Relaxed crystal structures

Ba2HgBi (Fm-3m), relaxed in r2SCAN+rVV10:
{"group": "Fm-3m", "cell": {"a": 8.414}, "sites": [["Ba", "8c", 0.25, 0.25, 0.25], ["Hg", "4a", 0, 0, 0], ["Bi", "4b", 0.5, 0.5, 0.5]]}

BaBi (Pm-3m), relaxed in r2SCAN+rVV10:
{"group": "Pm-3m", "cell": {"a": 4.28}, "sites": [["Ba", "1a", 0, 0, 0], ["Bi", "1b", 0.5, 0.5, 0.5]]}

BaBi (P4/mmm), relaxed in r2SCAN+rVV10:
{"group": "P4/mmm", "cell": {"a": 4.571, "c": 3.604}, "sites": [["Ba", "1a", 0, 0, 0], ["Bi", "1d", 0.5, 0.5, 0.5]]}

BaBi (Cmmm), relaxed in r2SCAN+rVV10:
{"group": "Cmmm", "cell": {"a": 9.172, "b": 7.292, "c": 4.532}, "sites": [["Ba", "4g", 0.2604, 0, 0], ["Bi", "4j", 0, 0.2267, 0.5]]}

Ba2PbBi2 (Immm), relaxed in PBEsol:
{"group": "Immm", "cell": {"a": 10.193, "b": 7.475, "c": 4.931}, "sites": [["Ba", "4f", 0.2147, 0.5, 0], ["Pb", "2a", 0, 0, 0], ["Bi", "4h", 0, 0.2911, 0.5]]}

Ba2Bi2Te (Immm), relaxed in r2SCAN+rVV10:
{"group": "Immm", "cell": {"a": 9.831, "b": 8.313, "c": 4.845}, "sites": [["Ba", "4f", 0.2439, 0.5, 0], ["Te", "2a", 0, 0, 0], ["Bi", "4h", 0, 0.3197, 0.5]]}

Ba2Bi2Sb (Immm), relaxed in r2SCAN+rVV10:
{"group": "Immm", "cell": {"a": 10.193, "b": 7.938, "c": 4.652}, "sites": [["Ba", "4f", 0.229, 0.5, 0], ["Sb", "2a", 0, 0, 0], ["Bi", "4h", 0, 0.2951, 0.5]]}
